Relaxed structures from a DFT study of these cases:
- Ga on Sc's site in Al3Sc (Pm-3m)
- Ga on Al's site in Al3Sc (Pm-3m)

They can include metastable forms and reference structures, such as a clean host or a free molecule. Learned potentials proposed many of the starting structures, and made any amorphous part.

A periodic cell (Al162GaSc53), relaxed in r2SCAN:
216
Lattice="12.2612 0 12.2612 0 12.2612 12.2612 -12.2612 0 12.2612" pbc="T T T"
Ga 0 0 0
Al -2.019 0 2.019
Al 2.019 0 2.019
Al 0 2.019 2.019
Sc -4.092 0 4.092
Sc 0 0 4.111
Sc 4.092 0 4.092
Al -2.036 2.036 4.084
Al 2.036 2.036 4.084
Sc 0 4.092 4.092
Al -6.131 0 6.131
Al -2.047 0 6.131
Al 2.047 0 6.131
Al 6.131 0 6.131
Al -4.086 2.044 6.132
Al 0 2.047 6.131
Al 4.086 2.044 6.132
Al -2.044 4.086 6.132
Al 2.044 4.086 6.132
Al 0 6.131 6.131
Sc -8.169 0 8.169
Sc -4.087 0 8.174
Sc 0 0 8.169
Sc 4.087 0 8.174
Sc 8.169 0 8.169
Al -6.13 2.044 8.175
Al -2.044 2.044 8.175
Al 2.044 2.044 8.175
Al 6.13 2.044 8.175
Sc -4.088 4.088 8.174
Sc 0 4.087 8.174
Sc 4.088 4.088 8.174
Al -2.044 6.13 8.175
Al 2.044 6.13 8.175
Sc 0 8.169 8.169
Al -10.242 0 10.242
Al -6.131 0 10.214
Al -2.043 0 10.218
Al 2.043 0 10.218
Al 6.131 0 10.214
Al 10.242 0 10.242
Al -8.177 2.036 10.225
Al -4.086 2.044 10.217
Al 0 2.043 10.218
Al 4.086 2.044 10.217
Al 8.177 2.036 10.225
Al -6.13 4.086 10.217
Al -2.044 4.086 10.217
Al 2.044 4.086 10.217
Al 6.13 4.086 10.217
Al -4.086 6.13 10.217
Al 0 6.131 10.214
Al 4.086 6.13 10.217
Al -2.036 8.177 10.225
Al 2.036 8.177 10.225
Al 0 10.242 10.242
Sc -8.15 0 12.261
Sc -4.092 0 12.261
Sc 0 0 12.261
Sc 4.092 0 12.261
Sc 8.15 0 12.261
Al -10.242 2.019 12.261
Al -6.131 2.047 12.261
Al -2.043 2.043 12.261
Al 2.043 2.043 12.261
Al 6.131 2.047 12.261
Al 10.242 2.019 12.261
Sc -8.169 4.092 12.261
Sc -4.087 4.087 12.261
Sc 0 4.092 12.261
Sc 4.087 4.087 12.261
Sc 8.169 4.092 12.261
Al -6.131 6.131 12.261
Al -2.047 6.131 12.261
Al 2.047 6.131 12.261
Al 6.131 6.131 12.261
Sc -4.092 8.169 12.261
Sc 0 8.15 12.261
Sc 4.092 8.169 12.261
Al -2.019 10.242 12.261
Al 2.019 10.242 12.261
Al -6.131 0 14.308
Al -2.043 0 14.304
Al 2.043 0 14.304
Al 6.131 0 14.308
Al -8.177 2.036 14.297
Al -4.086 2.044 14.305
Al 0 2.043 14.304
Al 4.086 2.044 14.305
Al 8.177 2.036 14.297
Al -6.13 4.086 14.306
Al -2.044 4.086 14.305
Al 2.044 4.086 14.305
Al 6.13 4.086 14.306
Al -8.175 6.132 14.306
Al -4.086 6.13 14.306
Al 0 6.131 14.308
Al 4.086 6.13 14.306
Al 8.175 6.132 14.306
Al -6.132 8.175 14.306
Al -2.036 8.177 14.297
Al 2.036 8.177 14.297
Al 6.132 8.175 14.306
Al 0 10.242 14.28
Sc -4.087 0 16.348
Sc 4.087 0 16.348
Al -6.13 2.044 16.348
Al -2.044 2.044 16.348
Al 2.044 2.044 16.348
Al 6.13 2.044 16.348
Sc -8.182 4.08 16.341
Sc -4.088 4.088 16.349
Sc 0 4.087 16.348
Sc 4.088 4.088 16.349
Sc 8.182 4.08 16.341
Al -10.217 6.132 16.348
Al -6.131 6.131 16.346
Al -2.044 6.13 16.348
Al 2.044 6.13 16.348
Al 6.131 6.131 16.346
Al 10.217 6.132 16.348
Sc -8.174 8.174 16.349
Sc -4.08 8.182 16.341
Sc 4.08 8.182 16.341
Sc 8.174 8.174 16.349
Al -6.132 10.217 16.348
Al -2.036 10.225 16.346
Al 2.036 10.225 16.346
Al 6.132 10.217 16.348
Sc 0 0 16.353
Sc 0 8.169 16.353
Al -2.047 0 18.392
Al 2.047 0 18.392
Al -4.086 2.044 18.391
Al 0 2.047 18.392
Al 4.086 2.044 18.391
Al -6.131 4.085 18.392
Al -2.044 4.086 18.391
Al 2.044 4.086 18.391
Al 6.131 4.085 18.392
Al -8.176 6.131 18.392
Al -4.085 6.131 18.392
Al 0 6.131 18.392
Al 4.085 6.131 18.392
Al 8.176 6.131 18.392
Al -10.217 8.175 18.391
Al -6.131 8.176 18.392
Al -2.044 8.175 18.393
Al 2.044 8.175 18.393
Al 6.131 8.176 18.392
Al 10.217 8.175 18.391
Al -8.175 10.217 18.391
Al -4.086 10.217 18.393
Al 0 10.214 18.392
Al 4.086 10.217 18.393
Al 8.175 10.217 18.391
Sc 0 0 20.412
Al -2.036 2.036 20.438
Al 2.036 2.036 20.438
Sc -4.08 4.08 20.443
Sc 0 4.092 20.43
Sc 4.08 4.08 20.443
Al -6.131 6.131 20.437
Al -2.044 6.132 20.436
Al 2.044 6.132 20.436
Al 6.131 6.131 20.437
Sc -8.182 8.182 20.443
Sc -4.088 8.174 20.435
Sc 0 8.174 20.436
Sc 4.088 8.174 20.435
Sc 8.182 8.182 20.443
Al -6.13 10.217 20.436
Al -2.044 10.217 20.436
Al 2.044 10.217 20.436
Al 6.13 10.217 20.436
Al 0 2.019 22.504
Al -2.036 4.084 22.486
Al 2.036 4.084 22.486
Al -4.086 6.132 22.478
Al 0 6.131 22.476
Al 4.086 6.132 22.478
Al -6.13 8.175 22.478
Al -2.044 8.175 22.478
Al 2.044 8.175 22.478
Al 6.13 8.175 22.478
Al -8.177 10.225 22.486
Al -4.086 10.217 22.478
Al 0 10.218 22.479
Al 4.086 10.217 22.478
Al 8.177 10.225 22.486
Sc 0 4.111 24.522
Al -2.047 6.131 24.522
Al 2.047 6.131 24.522
Sc -4.087 8.174 24.522
Sc 0 8.169 24.522
Sc 4.087 8.174 24.522
Al -6.131 10.214 24.522
Al -2.043 10.218 24.522
Al 2.043 10.218 24.522
Al 6.131 10.214 24.522
Al -2.036 4.084 26.559
Al 2.036 4.084 26.559
Al 0 6.131 26.569
Al -2.044 8.175 26.567
Al 2.044 8.175 26.567
Al -8.177 10.225 26.559
Al -4.086 10.217 26.567
Al 0 10.218 26.566
Al 4.086 10.217 26.567
Al 8.177 10.225 26.559
Sc 0 8.174 28.609
Al -2.044 10.217 28.609
Al 2.044 10.217 28.609
Al 0 10.214 30.653
Al -2.036 10.225 32.699
Al 2.036 10.225 32.699

A periodic cell (Al161GaSc54), relaxed in r2SCAN:
216
Lattice="12.2612 0 12.2612 0 12.2612 12.2612 -12.2612 0 12.2612" pbc="T T T"
Sc 0 0.012 0.012
Ga 0 2.044 2.044
Sc -4.088 0 4.087
Sc 0 0.012 4.075
Sc 4.088 0 4.087
Sc 0 4.075 4.075
Al -6.131 0 6.131
Al -2.042 0 6.129
Al 2.042 0 6.129
Al 6.131 0 6.131
Al -4.088 2.044 6.131
Al 0 2.044 6.128
Al 4.088 2.044 6.131
Al -2.042 4.087 6.129
Al 2.042 4.087 6.129
Al 0 6.127 6.127
Sc -8.174 0 8.174
Sc -4.087 0 8.174
Sc 0 0 8.174
Sc 4.087 0 8.174
Sc 8.174 0 8.174
Al -6.131 2.044 8.174
Al -2.043 2.044 8.173
Al 2.043 2.044 8.173
Al 6.131 2.044 8.174
Sc -4.087 4.087 8.174
Sc 0 4.087 8.174
Sc 4.087 4.087 8.174
Al -2.043 6.13 8.174
Al 2.043 6.13 8.174
Sc 0 8.174 8.174
Al -10.219 0 10.219
Al -6.131 0 10.218
Al -2.043 0 10.218
Al 2.043 0 10.218
Al 6.131 0 10.218
Al 10.219 0 10.219
Al -8.174 2.044 10.217
Al -4.087 2.044 10.217
Al 0 2.044 10.217
Al 4.087 2.044 10.217
Al 8.174 2.044 10.217
Al -6.131 4.087 10.218
Al -2.043 4.087 10.218
Al 2.043 4.087 10.218
Al 6.131 4.087 10.218
Al -4.087 6.131 10.218
Al 0 6.131 10.218
Al 4.087 6.131 10.218
Al -2.043 8.175 10.218
Al 2.043 8.175 10.218
Al 0 10.221 10.221
Sc -8.174 0 12.261
Sc -4.087 0 12.261
Sc 0 0 12.261
Sc 4.087 0 12.261
Sc 8.174 0 12.261
Al -10.208 2.044 12.254
Al -6.13 2.044 12.261
Al -2.044 2.044 12.261
Al 2.044 2.044 12.261
Al 6.13 2.044 12.261
Al 10.208 2.044 12.254
Sc -8.174 4.087 12.261
Sc -4.087 4.087 12.261
Sc 0 4.087 12.261
Sc 4.087 4.087 12.261
Sc 8.174 4.087 12.261
Al -6.131 6.131 12.261
Al -2.043 6.131 12.261
Al 2.043 6.131 12.261
Al 6.131 6.131 12.261
Sc -4.087 8.174 12.261
Sc 0 8.175 12.261
Sc 4.087 8.174 12.261
Al -2.042 10.219 12.261
Al 2.042 10.219 12.261
Al -6.13 0 14.305
Al -2.044 0 14.305
Al 2.044 0 14.305
Al 6.13 0 14.305
Al -8.172 2.044 14.305
Al -4.087 2.044 14.305
Al 0 2.044 14.305
Al 4.087 2.044 14.305
Al 8.172 2.044 14.305
Al -10.208 4.094 14.305
Al -6.13 4.087 14.305
Al -2.044 4.087 14.305
Al 2.044 4.087 14.305
Al 6.13 4.087 14.305
Al 10.208 4.094 14.305
Al -8.174 6.131 14.305
Al -4.087 6.131 14.305
Al 0 6.131 14.305
Al 4.087 6.131 14.305
Al 8.174 6.131 14.305
Al -6.131 8.174 14.305
Al -2.043 8.175 14.305
Al 2.043 8.175 14.305
Al 6.131 8.174 14.305
Al -4.088 10.217 14.305
Al 0 10.221 14.305
Al 4.088 10.217 14.305
Sc -4.087 0 16.348
Sc 0 0 16.348
Sc 4.087 0 16.348
Al -6.13 2.044 16.348
Al -2.044 2.044 16.348
Al 2.044 2.044 16.348
Al 6.13 2.044 16.348
Sc -8.174 4.087 16.348
Sc -4.087 4.087 16.348
Sc 0 4.087 16.348
Sc 4.087 4.087 16.348
Sc 8.174 4.087 16.348
Al -10.219 6.129 16.348
Al -6.131 6.131 16.349
Al -2.043 6.131 16.348
Al 2.043 6.131 16.348
Al 6.131 6.131 16.349
Al 10.219 6.129 16.348
Sc -8.174 8.174 16.349
Sc -4.087 8.174 16.349
Sc 0 8.175 16.348
Sc 4.087 8.174 16.349
Sc 8.174 8.174 16.349
Al -6.131 10.218 16.349
Al -2.042 10.219 16.348
Al 2.042 10.219 16.348
Al 6.131 10.218 16.349
Al -10.208 2.044 16.355
Al 10.208 2.044 16.355
Al -2.043 0 18.392
Al 2.043 0 18.392
Al -4.087 2.044 18.392
Al 0 2.044 18.392
Al 4.087 2.044 18.392
Al -6.131 4.087 18.392
Al -2.043 4.087 18.392
Al 2.043 4.087 18.392
Al 6.131 4.087 18.392
Al -8.175 6.131 18.392
Al -4.087 6.131 18.392
Al 0 6.131 18.392
Al 4.087 6.131 18.392
Al 8.175 6.131 18.392
Al -10.218 8.174 18.392
Al -6.131 8.174 18.392
Al -2.043 8.175 18.392
Al 2.043 8.175 18.392
Al 6.131 8.174 18.392
Al 10.218 8.174 18.392
Al -8.175 10.218 18.392
Al -4.087 10.218 18.392
Al 0 10.221 18.389
Al 4.087 10.218 18.392
Al 8.175 10.218 18.392
Sc 0 0 20.436
Al -2.043 2.044 20.437
Al 2.043 2.044 20.437
Sc -4.087 4.087 20.435
Sc 0 4.087 20.436
Sc 4.087 4.087 20.435
Al -6.131 6.131 20.435
Al -2.043 6.13 20.436
Al 2.043 6.13 20.436
Al 6.131 6.131 20.435
Sc -8.175 8.174 20.435
Sc -4.086 8.174 20.435
Sc 0 8.174 20.435
Sc 4.086 8.174 20.435
Sc 8.175 8.174 20.435
Al -10.218 10.218 20.436
Al -6.131 10.217 20.435
Al -2.043 10.218 20.435
Al 2.043 10.218 20.435
Al 6.131 10.217 20.435
Al 10.218 10.218 20.436
Al 0 2.044 22.482
Al -2.042 4.087 22.48
Al 2.042 4.087 22.48
Al -4.087 6.131 22.479
Al 0 6.127 22.482
Al 4.087 6.131 22.479
Al -6.131 8.174 22.479
Al -2.043 8.174 22.479
Al 2.043 8.174 22.479
Al 6.131 8.174 22.479
Al -8.175 10.218 22.479
Al -4.087 10.218 22.479
Al 0 10.218 22.479
Al 4.087 10.218 22.479
Al 8.175 10.218 22.479
Sc 0 4.075 24.535
Al -2.042 6.129 24.522
Al 2.042 6.129 24.522
Sc -4.087 8.174 24.522
Sc 0 8.174 24.523
Sc 4.087 8.174 24.522
Al -6.131 10.218 24.522
Al -2.043 10.218 24.523
Al 2.043 10.218 24.523
Al 6.131 10.218 24.522
Al 0 6.128 26.566
Al -2.043 8.173 26.566
Al 2.043 8.173 26.566
Al -4.087 10.217 26.566
Al 0 10.217 26.566
Al 4.087 10.217 26.566
Al -10.208 12.254 26.566
Al 10.208 12.254 26.566
Sc 0 8.174 28.609
Al -2.043 10.218 28.609
Al 2.043 10.218 28.609
Al 0 10.218 30.653
